Relaxed structures: P63/mmc Tl(0001) on Pnnm InS(101)

6 cells of Tl(0001) on 1 of InS(101), with [1-100] along [10-1]; the film is strained by +1.9% and −1.3% in the plane and −0.1% along its normal. The learned potential PET-MAD placed the film on the substrate, for up to three pairs of terminations. DFT then relaxed up to 6 Å on each side of the interface, with the rest of the substrate held and the rest of the film rigid, and the same atoms of each slab alone.

The interface (32 In, 32 S and 30 Tl atoms), relaxed in r2SCAN+rVV10:
94
Lattice="5.9813 0 0 0 10.6999 0 0 0 48" pbc="T T F"
S 3.587 1.556 6.592
S 0.596 3.794 6.55
S 0.738 7.026 6.662
S 3.728 9.033 6.665
In 3.274 6.56 6.799
In 0.283 9.495 6.793
In 1.133 1.46 6.962
In 4.133 3.897 6.958
In 0.435 6.563 9.191
In 3.429 9.486 9.198
S 0.762 1.569 9.558
S 3.756 3.79 9.558
S 3.869 7.008 9.566
S 0.878 9.044 9.563
In 4.206 1.359 9.849
In 1.222 3.999 9.86
In 3.679 6.625 12.124
In 0.689 9.425 12.124
S 4.036 1.636 12.438
S 1.046 3.714 12.438
S 1.173 6.986 12.55
S 4.163 9.064 12.55
In 1.529 1.275 12.864
In 4.52 4.075 12.864
In 1.065 6.625 15.09
In 4.056 9.425 15.09
S 1.422 1.636 15.405
S 4.413 3.714 15.405
S 4.54 6.986 15.517
S 1.549 9.064 15.517
In 4.896 1.275 15.831
In 1.906 4.075 15.831
In 4.432 6.625 18.057
In 1.442 9.425 18.057
S 4.789 1.636 18.372
S 1.798 3.714 18.372
S 1.925 6.986 18.484
S 4.916 9.064 18.484
In 2.282 1.275 18.798
In 5.273 4.075 18.798
In 1.818 6.625 21.024
In 4.809 9.425 21.024
S 2.175 1.636 21.339
S 5.165 3.714 21.339
S 5.292 6.986 21.451
S 2.301 9.064 21.451
In 5.649 1.275 21.765
In 2.658 4.075 21.765
In 5.172 6.619 23.99
In 2.176 9.434 23.985
S 5.52 1.631 24.314
S 2.527 3.718 24.316
S 2.646 6.992 24.356
S 5.633 9.064 24.358
In 3.01 1.279 24.747
In 0.017 4.07 24.75
In 2.426 6.701 26.874
In 5.418 9.347 26.882
S 2.843 1.664 27.287
S 5.835 3.682 27.289
S 0.005 7 27.521
S 3.005 9.033 27.564
In 0.329 1.196 27.682
In 3.32 4.151 27.665
Tl 3.605 0.139 30.084
Tl 0.608 5.373 30.079
Tl 3.656 7.253 30.289
Tl 0.668 8.965 30.317
Tl 0.673 1.877 30.607
Tl 3.666 3.637 30.614
Tl 1.538 0.034 33.146
Tl 4.529 5.453 33.143
Tl 1.494 7.166 33.078
Tl 4.481 9.012 33.081
Tl 4.508 1.799 33.151
Tl 1.52 3.678 33.152
Tl 3.625 0.063 35.811
Tl 0.634 1.846 35.811
Tl 3.625 3.629 35.811
Tl 0.634 5.413 35.811
Tl 3.625 7.196 35.811
Tl 0.634 8.979 35.811
Tl 1.573 0.059 38.562
Tl 4.564 1.842 38.562
Tl 1.573 3.626 38.562
Tl 4.564 5.409 38.562
Tl 1.573 7.192 38.562
Tl 4.564 8.975 38.562
Tl 3.619 0.059 41.368
Tl 0.628 1.842 41.368
Tl 3.619 3.626 41.368
Tl 0.628 5.409 41.368
Tl 3.619 7.192 41.368
Tl 0.628 8.976 41.368

The slab of Pnnm InS(101) alone (32 In and 32 S atoms), relaxed in r2SCAN+rVV10:
64
Lattice="5.9813 0 0 0 10.6999 0 0 0 34.56" pbc="T T F"
S 3.587 1.556 6.927
S 0.596 3.794 6.885
S 0.738 7.026 6.996
S 3.728 9.033 6.999
In 3.274 6.56 7.134
In 0.283 9.495 7.127
In 1.133 1.46 7.296
In 4.133 3.897 7.292
In 0.435 6.563 9.525
In 3.429 9.486 9.532
S 0.762 1.569 9.892
S 3.756 3.79 9.893
S 3.869 7.008 9.9
S 0.878 9.044 9.898
In 4.206 1.359 10.183
In 1.222 3.999 10.194
In 3.679 6.625 12.458
In 0.689 9.425 12.458
S 4.036 1.636 12.772
S 1.046 3.714 12.772
S 1.173 6.986 12.884
S 4.163 9.064 12.884
In 1.529 1.275 13.198
In 4.52 4.075 13.198
In 1.065 6.625 15.425
In 4.056 9.425 15.425
S 1.422 1.636 15.739
S 4.413 3.714 15.739
S 4.54 6.986 15.851
S 1.549 9.064 15.851
In 4.896 1.275 16.165
In 1.906 4.075 16.165
In 4.432 6.625 18.392
In 1.442 9.425 18.392
S 4.789 1.636 18.706
S 1.798 3.714 18.706
S 1.925 6.986 18.818
S 4.916 9.064 18.818
In 2.282 1.275 19.132
In 5.273 4.075 19.132
In 1.818 6.625 21.359
In 4.809 9.425 21.359
S 2.175 1.636 21.673
S 5.165 3.714 21.673
S 5.292 6.986 21.785
S 2.301 9.064 21.785
In 5.649 1.275 22.099
In 2.658 4.075 22.099
In 5.12 6.698 24.376
In 2.129 9.348 24.374
S 2.579 6.911 24.647
S 5.571 9.134 24.646
S 5.469 1.666 24.663
S 2.478 3.68 24.663
In 2.933 1.206 25.044
In 5.924 4.14 25.044
In 2.206 6.792 27.24
In 5.195 9.253 27.239
In 0.096 1.205 27.395
In 3.086 4.14 27.395
S 2.614 1.676 27.57
S 5.604 3.668 27.57
S 5.737 6.908 27.612
S 2.745 9.136 27.619

The strained slab of P63/mmc Tl(0001) alone (30 Tl atoms), relaxed in r2SCAN+rVV10:
30
Lattice="5.9813 0 0 0 10.6999 0 0 0 25.6" pbc="T T F"
Tl 3.541 0.068 7.309
Tl 0.551 1.853 7.308
Tl 3.541 3.634 7.307
Tl 0.549 5.418 7.311
Tl 3.54 7.202 7.308
Tl 0.549 8.987 7.309
Tl 1.438 0.072 10.109
Tl 4.429 1.854 10.107
Tl 1.439 3.638 10.109
Tl 4.428 5.42 10.107
Tl 1.438 7.205 10.107
Tl 4.428 8.985 10.108
Tl 3.618 0.069 12.805
Tl 0.628 1.853 12.805
Tl 3.618 3.636 12.805
Tl 0.628 5.419 12.805
Tl 3.618 7.203 12.805
Tl 0.628 8.986 12.805
Tl 1.567 0.066 15.556
Tl 4.557 1.849 15.556
Tl 1.567 3.632 15.556
Tl 4.557 5.415 15.556
Tl 1.567 7.199 15.556
Tl 4.557 8.982 15.556
Tl 3.612 0.066 18.361
Tl 0.622 1.849 18.361
Tl 3.612 3.632 18.361
Tl 0.622 5.415 18.361
Tl 3.612 7.199 18.361
Tl 0.622 8.982 18.361
